Relaxed structures: amorphous Si58La28Zr14 oxynitride with 7% N

A learned potential made each cell by melting and quenching, and DFT then relaxed it at 0 K.

A cell of the glass, with its volume free (La10N4O59Si20Zr5), relaxed in r2SCAN+rVV10:
98
Lattice="10.951 0 0 0 10.951 0 0 0 10.951" pbc="T T T"
Zr 8.292 5.038 0.422
O 9.878 10.015 0.511
La 3.976 8.144 0.572
O 3.415 2.461 0.74
Si 0.026 8.813 0.663
N 6.396 4.013 0.82
Si 3.807 0.856 0.997
O 10.835 1.396 0.977
O 10.095 5.691 1.024
O 1.481 9.409 1.103
N 5.494 1.165 1.201
O 4.991 6.317 1.17
O 0.869 3.678 1.286
Si 6.443 10.666 1.276
O 9.034 3.266 1.575
Si 10.573 2.793 1.829
Si 5.768 5.166 1.935
O 5.519 9.489 1.948
O 10.411 8.01 1.977
O 7.695 0.192 2.226
O 2.837 0.404 2.245
Si 10.662 6.38 2.357
O 7.329 5.74 2.529
Si 1.797 10.134 2.576
La 7.065 2.49 2.88
O 1.216 6.169 2.877
La 2.403 3.237 3.151
N 5.067 4.38 3.25
O 2.636 8.945 3.32
O 0.478 10.634 3.279
O 10.903 2.596 3.391
La 9.32 9.889 3.423
O 9.671 6.077 3.612
O 4.317 6.952 3.887
Si 8.136 5.722 4.011
O 3.797 1.924 4.277
Si 4.629 5.453 4.464
Zr 2.103 7.243 4.508
La 4.806 9.188 4.463
O 8.027 4.218 4.65
O 8.639 0.997 4.733
O 7.098 9.803 4.713
O 2.993 5.11 4.841
O 0.437 8.303 4.943
O 6.213 1.417 5.042
O 7.667 6.87 5.067
Si 7.367 0.302 5.45
Si 4.611 1.481 5.546
O 1.499 3.206 5.594
La 10.199 2.573 5.695
O 5.371 5.394 5.895
O 9.288 9.437 5.854
O 0.987 5.782 6.09
O 3.078 7.85 6.075
O 4.319 10.944 6.065
Si 2.126 4.548 6.166
Si 10.643 8.696 6.308
Zr 7.562 8.372 6.534
O 5.619 8.549 6.635
O 4.696 2.566 6.755
O 9.974 7.342 6.995
O 7.257 10.81 6.998
O 10.592 0.869 7.097
La 7.297 4.493 7.072
O 9.755 4.714 7.108
Si 10.754 5.941 7.249
O 0.552 9.414 7.453
N 2.955 4.612 7.598
La 4.383 6.806 7.695
O 8.407 2.33 7.76
Si 0.687 0.036 7.943
O 2.21 0.487 7.859
Si 4.155 3.501 7.964
O 7.083 6.714 7.955
La 3.996 10.408 8.402
O 0.666 6.094 8.635
O 5.464 4.224 8.662
O 7.84 8.949 8.659
Zr 7.567 0.144 9.001
Si 9.298 2.747 9.049
O 10.866 2.962 9.134
O 2.669 8.148 9.059
O 6.007 1.278 9.241
O 3.632 2.634 9.239
Si 7.064 7.645 9.354
O 0.334 0.027 9.566
Si 1.487 7.17 9.609
O 5.485 8.019 9.601
O 8.472 3.992 9.688
O 9.045 1.286 10.016
La 1.731 3.924 10.109
O 0.231 7.981 10.277
O 7.769 6.816 10.532
Zr 5.309 2.705 10.552
Si 10.32 0.48 10.747
O 2.261 6.214 10.662
O 7.016 10.256 10.754
O 3.669 10.714 10.756

A cell of the glass, with its volume free (La9N5O58Si21Zr5), relaxed in r2SCAN+rVV10:
98
Lattice="11.1432 0 0 0 11.1432 0 0 0 11.1432" pbc="T T T"
O 6.595 0.872 0.148
Si 2.686 4.59 0.104
O 10.142 4.689 0.11
O 0.519 7.315 0.313
Si 10.518 8.537 0.393
O 0.307 9.837 0.42
O 8.938 2.133 0.502
O 0.371 2.458 0.808
Si 3.971 8.668 0.814
O 3.102 3.248 0.95
N 5.262 7.562 0.914
La 1.932 0.211 1.081
O 2.143 5.586 1.283
O 4.36 10.19 1.312
Si 6.576 4.803 1.461
Si 1.589 7.07 1.58
O 9.487 8.18 1.563
O 2.691 8.213 1.796
O 7.22 3.394 1.912
Zr 5.977 0.24 2.017
O 5.055 4.551 1.994
Si 8.454 2.392 2.057
La 9.786 5.707 2.156
Si 4.046 3.307 2.306
O 6.974 9.632 2.304
O 10.851 0.584 2.45
O 4.541 1.746 2.353
Si 11.052 2.18 2.425
O 7.354 5.937 2.383
O 7.955 0.931 2.507
Zr 6.457 7.784 2.74
N 9.717 3.144 2.908
O 0.646 6.961 2.878
O 1.207 2.539 3.286
La 9.244 10.124 3.265
O 2.356 10.788 3.311
O 3.409 3.591 3.752
O 4.837 7.86 3.829
O 6.049 0.53 4.145
O 0.17 9.207 4.238
O 7.884 7.917 4.305
O 10.907 5.193 4.443
Si 1.554 10.011 4.472
La 3.655 1.173 4.826
Zr 1.561 3.863 4.777
O 2.451 8.623 4.786
O 8.001 2.316 5.005
Zr 0.505 7.194 4.976
Si 4.067 8.512 5.069
Zr 9.386 3.771 5.189
Si 6.713 1.425 5.301
O 8.279 5.448 5.263
O 2.221 5.81 5.28
O 9.237 10.648 5.486
Si 8.343 7.048 5.614
O 4.735 9.828 5.664
O 1.584 11.04 5.72
O 9.922 7.387 5.884
O 5.493 2.272 5.951
O 11.052 3.03 5.954
O 2.427 2.719 6.084
O 4.109 7.391 6.309
Si 2.76 6.517 6.64
O 7.099 0.499 6.682
Si 8.652 11.108 6.852
O 7.47 7.314 6.975
O 1.435 7.376 7.024
La 1.034 1.354 7.391
O 9.527 1.228 7.503
O 8.781 3.807 7.549
La 5.689 8.951 7.72
O 3.451 1.103 7.777
O 3.189 5.501 7.802
O 3.238 9.569 7.985
O 8.493 9.975 8.05
La 5.548 2.036 8.214
O 5.546 4.358 8.294
Si 9.216 2.542 8.423
O 11.04 10.415 8.623
La 7.579 5.63 8.734
Si 4.473 5.488 8.795
Si 3.574 10.942 8.782
N 5.467 6.878 9.108
O 5.184 10.894 9.06
La 1.495 8.698 9.166
O 7.904 2.074 9.322
Si 9.625 10.018 9.26
O 10.552 2.749 9.363
O 2.428 0.083 9.895
O 9.802 8.545 10.01
O 1.448 4.111 10.273
N 3.93 5.353 10.413
O 8.95 11.003 10.365
O 3.277 8.632 10.517
Si 8.056 1.158 10.72
Si 11.123 3.527 10.755
Si 5.354 6.415 10.816
N 6.699 5.35 11.018

A cell of the glass, with its volume free (La10N4O59Si20Zr5), relaxed in r2SCAN+rVV10:
98
Lattice="11.0474 0 0 0 11.0474 0 0 0 11.0474" pbc="T T T"
La 10.184 7.082 0.109
O 8.916 1.738 0.384
O 3.89 2.073 0.444
O 1.929 6.354 0.595
Si 2.31 7.963 0.64
O 0.833 8.593 0.595
Si 6.985 6.274 0.664
La 1.16 1.468 0.769
Si 9.144 0.238 1.034
O 6.249 9.547 1.054
O 3.824 4.578 1.153
Zr 4.093 9.984 1.248
Zr 9.15 3.551 1.361
O 7.696 4.982 1.356
Si 3.717 3.061 1.729
O 2.494 10.951 1.719
O 6.37 7.049 1.948
N 10.526 0.268 1.964
O 3.087 8.343 2.02
O 7.999 0.079 2.25
O 9.609 8.041 2.177
O 10.734 2.841 2.335
O 2.279 2.937 2.393
O 10.131 5.413 2.475
Si 6.668 10.227 2.465
O 4.791 2.653 2.876
La 0.612 9.456 2.877
N 5.26 11.011 2.893
O 8.222 2.789 3.025
Si 9.671 6.813 3.24
Si 6.856 7.444 3.457
O 7.045 9.08 3.613
Zr 9.659 1.253 3.677
La 0.832 4.357 3.701
Si 4.778 1.244 3.835
La 6.683 4.408 3.761
N 8.191 6.6 4.037
O 0.093 7.192 3.979
O 5.507 6.929 4.203
O 10.091 10.489 4.48
O 3.381 0.842 4.599
O 2.816 6.539 4.783
O 0.035 2.175 4.862
O 2.003 9.383 4.859
O 5.73 1.961 4.982
O 4.744 4.764 5.243
Si 4.362 6.351 5.231
O 8.109 0.917 5.312
Si 2.736 10.659 5.557
O 7.723 3.578 5.702
Zr 1.154 7.32 5.716
La 8.49 9.578 5.815
Si 7.137 2.07 5.856
N 0.309 5.351 5.945
Si 0.547 1.694 6.336
O 10.145 7.945 6.297
O 1.523 0.406 6.369
O 4.666 7.268 6.55
O 3.75 10.242 6.712
O 1.514 2.948 6.799
O 7.294 6.734 6.897
La 4.167 3.306 7.116
Si 1.213 4.57 7.111
O 10.366 1.416 7.318
O 6.475 1.965 7.348
O 2.691 5.103 7.332
La 8.884 5.202 7.263
Si 6.043 7.63 7.349
O 6.593 9.162 7.439
O 1.142 8.337 7.668
Si 10.546 8.325 7.844
O 9.763 9.743 8.098
O 5.495 4.715 8.274
O 0.232 4.581 8.452
O 8.249 3.404 8.734
La 2.7 10.145 8.721
Si 7.263 2.152 8.815
O 9.99 7.173 8.816
O 3.582 1.665 8.874
O 5.588 7.343 8.925
O 7.95 0.677 8.976
Zr 10.085 0.555 9.116
Si 5.157 5.809 9.37
O 11.005 2.327 9.849
O 3.583 5.738 9.785
La 7.079 9.481 9.821
O 0.799 10.943 9.756
O 6.026 2.201 9.909
Si 0.233 3.885 9.902
Si 4.585 1.481 10.111
O 4.696 10.911 10.384
O 1.744 3.985 10.605
O 3.296 8.673 10.612
O 5.877 5.591 10.788
O 7.86 7.301 10.828
O 10.237 4.638 10.867
O 9.083 10.233 10.856
Si 2.816 5.138 11.039

A cell of the glass, with its volume free (La11N5O61Si21Zr5), relaxed in r2SCAN+rVV10:
103
Lattice="11.2464 0 0 0 11.2464 0 0 0 11.2464" pbc="T T T"
O 1.857 10.887 0.029
Si 0.797 3.476 0.163
La 8.552 3.017 0.346
O 0.874 5.126 0.273
O 5.449 6.191 0.435
Si 9.179 6.283 0.443
La 5.746 8.69 0.496
La 3.826 1.271 0.576
O 1.753 7.392 0.621
La 9.598 9.795 0.675
O 10.158 7.482 0.942
O 4.365 10.339 1.073
O 10.053 0.746 1.3
Si 1.741 5.947 1.427
O 9.02 5.081 1.474
O 1.321 2.954 1.605
O 3.127 5.179 1.55
La 2.346 9.41 1.815
O 5.902 1.545 1.913
O 6.558 4.191 2.147
Zr 4.916 5.667 2.248
O 7.608 8.937 2.31
O 4.193 7.771 2.36
O 9.094 2.649 2.685
O 11.129 9.678 2.666
Si 10.096 1.417 2.758
O 0.93 6.031 2.797
N 2.704 1.072 2.881
Si 5.997 2.843 2.863
Si 1.664 2.398 3.096
O 4.486 3.428 3.183
O 6.324 6.75 3.387
O 0.197 1.813 3.608
Si 7.347 7.982 3.602
La 6.866 0.086 3.749
O 9.519 0.242 3.8
La 8.469 4.502 3.988
Si 10.458 10.154 4.03
O 6.867 2.435 4.148
Si 3.222 0.439 4.338
N 2.075 3.561 4.316
O 8.586 7.065 4.254
O 2.881 10.012 4.289
O 3.965 5.574 4.388
Si 3.696 3.974 4.534
O 4.787 0.413 4.698
O 1.908 7.8 4.661
O 6.663 9.005 4.723
Zr 0.823 5.791 4.777
La 4.445 7.802 4.808
O 9.356 9.296 4.819
O 10.632 4.491 5.004
Si 1.729 9.284 5.215
O 0.389 10.208 5.185
Si 9.358 7.798 5.507
O 2.479 0.953 5.7
O 10.833 7.253 5.718
O 4.592 3.395 5.82
O 7.158 4.484 5.926
O 7.04 0.059 6.121
La 0.755 2.622 6.272
O 9.933 1.685 6.646
O 1.769 5.378 6.564
Si 5.863 4.048 6.688
O 5.955 7.547 6.679
O 2.058 9.322 6.803
O 8.543 8.025 6.858
Zr 6.968 9.422 7.027
La 4.348 0.982 7.235
O 4.583 9.728 7.167
Zr 8.349 1.006 7.424
O 5.172 5.174 7.619
N 3.546 7.245 7.661
O 2.601 2.763 7.824
Si 3.322 8.927 7.813
O 8.797 10.358 7.761
O 6.168 2.813 7.862
Si 2.166 6.214 7.89
Si 5.236 6.782 7.926
La 10.933 9.441 7.862
O 0.945 7.141 8.473
O 6.401 10.992 8.618
O 0.942 11.15 8.682
O 2.471 5.137 9.081
Si 2.841 3.558 9.183
O 2.806 9.362 9.285
N 5.939 7.226 9.358
O 3.476 0.602 9.452
O 8.394 1.273 9.486
Si 5.955 3.235 9.525
Si 2.173 10.885 9.683
O 4.358 3.399 9.752
Si 7.06 0.418 9.941
N 6.921 4.43 10.119
O 10.763 8.922 10.066
O 6.129 1.765 10.347
O 9.901 5.888 10.259
O 2.003 2.951 10.441
Si 6.531 6.052 10.427
Zr 0.225 7.08 10.418
O 10.638 3.039 10.88
O 7.33 10.613 11.13
O 7.747 6.927 11.216

A cell of the glass, with its volume free (La10N4O61Si21Zr5), relaxed in r2SCAN+rVV10:
101
Lattice="11.1338 0 0 0 11.1338 0 0 0 11.1338" pbc="T T T"
O 2.224 0.43 0.43
O 5.815 7.602 0.476
Si 6.603 4.287 0.639
O 7.978 5.09 0.603
O 6.81 2.647 0.959
O 1.472 3.171 1.246
O 9.928 3.123 1.634
La 3.05 4.978 1.637
N 7.913 0.525 1.688
O 5.481 4.725 1.719
La 9.686 6.772 1.727
O 0.35 5.329 1.837
O 4.223 9.17 1.891
Si 1.688 0.188 1.983
Si 5.616 8.258 1.994
O 0.19 0.733 2.088
O 2.621 7.098 2.062
Si 0.193 3.737 2.162
O 6.946 9.147 2.167
N 1.44 9.619 2.192
Si 6.84 1.713 2.327
N 9.64 9.497 2.267
O 5.375 0.966 2.426
Si 2.798 8.6 2.566
Si 8.124 10.189 2.589
O 2.776 0.734 3.025
O 5.55 7.128 3.107
Si 11.083 9.304 3.152
O 8.729 5.428 3.421
O 0.029 7.736 3.549
Si 4.229 1.13 3.562
O 7.245 2.594 3.585
La 9.683 1.649 3.655
O 0.323 3.38 3.745
O 4.164 2.77 3.761
La 6.36 5.203 3.886
O 2.969 8.626 4.204
O 7.891 10.708 4.151
O 3.055 5.023 4.299
O 0.017 10.244 4.499
O 4.572 0.315 4.914
Si 3.643 3.707 4.984
Si 9.173 5.253 4.956
La 1.525 6.822 5.172
O 9.079 3.612 5.354
O 10.603 5.674 5.506
O 5.768 9.262 5.59
O 11.048 1.381 5.68
O 7.928 5.946 5.732
O 5.054 4.086 5.81
Si 0.497 11.031 5.844
Zr 6.742 11.002 5.831
O 2.776 2.83 6.022
Zr 3.872 9.198 5.966
O 2.131 11.092 6.002
O 8.236 1.353 6.237
La 0.432 3.555 6.295
O 5.578 1.598 6.726
Si 8.553 2.814 6.754
O 3.965 7.311 6.763
O 1.69 8.525 6.836
Zr 3.471 1.092 7.043
Si 5.664 3.185 7.056
O 1.51 5.465 7.176
O 10.988 10.331 7.167
O 7.197 3.634 7.266
O 7.469 10.11 7.518
O 4.158 10.429 7.618
O 9.671 3.33 7.798
Si 0.653 9.119 7.923
O 5.888 5.982 8.022
La 8.057 6.073 7.998
Si 4.464 6.672 8.164
O 4.616 3.25 8.287
O 10.618 7.994 8.329
Si 1.853 5.354 8.743
O 2.659 1.25 8.857
O 3.445 5.636 8.893
Si 7.519 9.732 9.053
O 1.264 3.914 9.259
O 4.63 7.908 9.296
O 7.401 8.044 9.339
O 1.3 9.656 9.323
O 9.797 5.835 9.627
O 8.011 2.01 9.706
O 1.214 6.517 9.698
Si 10.824 7.088 9.7
Si 4.834 3.068 9.914
La 3.546 10.376 9.9
O 8.629 10.468 9.967
N 6.094 10.005 10.065
O 5.195 1.494 10.173
Si 5.953 8.311 10.173
O 11.056 1.603 10.341
O 5.999 4.16 10.259
La 9.612 3.449 10.373
Zr 1.757 2.272 10.476
Zr 7.07 0.789 10.772
O 3.542 3.439 10.795
O 10.541 7.998 10.995
La 10.694 10.463 11.106

A cell of the glass, with its volume free (La9N5O58Si21Zr5), relaxed in r2SCAN+rVV10:
98
Lattice="11.0573 0 0 0 11.0573 0 0 0 11.0573" pbc="T T T"
O 8.336 7.658 0.011
O 0.461 5.114 0.075
La 2.558 1.408 0.236
O 2.88 3.86 0.181
O 3.591 9.683 0.287
O 10.331 9.832 0.344
N 4.743 1.624 0.371
Si 2.063 5.238 0.435
La 5.96 10.446 0.371
O 9.006 5.226 0.806
O 9.733 2.577 1.093
Si 8.876 6.78 1.293
O 1.547 8.554 1.287
Si 10.98 8.915 1.446
O 10.404 7.363 1.477
Si 2.884 9.488 1.742
Si 9.318 3.967 1.82
O 2.235 5.469 2.035
O 7.546 10.864 1.962
N 2.322 10.95 2.236
La 4.072 3.843 2.596
O 7.853 3.837 2.59
O 3.946 8.589 2.583
O 8.097 6.93 2.669
O 4.945 6.021 2.866
O 10.794 9.429 2.945
O 10.388 4.385 2.97
O 1.573 2.2 3.432
Si 7.709 0.062 3.513
Si 2.525 0.907 3.516
La 0.673 6.361 3.481
Si 4.154 7.268 3.546
O 4.07 1.438 3.673
O 8.275 1.605 3.867
Si 7.677 3.106 4.036
O 6.086 3.365 4.288
O 2.751 7.132 4.363
La 7.032 6.196 4.525
Si 10.201 9.376 4.459
N 8.683 10.083 4.507
N 6.362 10.823 4.549
La 10.776 2.782 4.779
O 5.148 7.648 4.794
O 2.513 0.071 4.993
N 3.758 4.183 4.954
O 10.417 7.853 4.979
O 8.504 3.859 5.189
O 0.062 10.516 5.195
O 1.04 4.908 5.347
Zr 4.674 0.448 5.437
Si 7.407 10.022 5.646
Si 5.136 3.569 5.702
Si 2.551 4.695 5.982
O 7.288 8.466 6.026
Si 1.446 10.339 5.989
O 1.79 8.82 6.339
O 5.113 2.105 6.407
Zr 3.785 7.98 6.433
O 4.35 9.884 6.497
O 5.918 4.61 6.646
O 8.069 6.294 6.845
O 2.91 6.003 6.911
O 10.884 2.834 7.018
O 2.436 3.449 7.102
O 7.304 10.785 7.088
O 1.329 0.272 7.243
La 0.051 7.138 7.27
Si 7.139 7.521 7.337
O 5.556 7.217 7.466
O 9.946 9.031 7.586
Si 1.066 3.226 7.937
La 7.822 4.276 8.134
O 8.198 1.875 8.371
Si 7.318 0.528 8.475
O 3.329 8.008 8.486
O 0.878 4.667 8.684
Si 0.929 0.464 8.776
O 7.668 8.198 8.75
La 4.368 5.571 8.93
O 9.775 5.997 9.023
O 5.851 0.846 9.137
O 1.325 2.054 9.089
O 10.449 0.294 9.242
O 5.519 3.527 9.326
O 0.445 8.208 9.485
Zr 9.643 9.272 9.457
O 6.706 5.917 9.641
O 9.807 3.509 9.679
O 1.899 10.654 9.712
O 8.03 10.751 9.738
Si 10.676 4.893 9.755
Zr 2.346 8.516 10.028
Si 7.008 7.423 10.1
Si 5.741 2.204 10.212
Zr 9.14 1.731 10.39
O 2.723 6.454 10.609
O 5.787 8.243 10.664
O 7.292 2.233 10.828
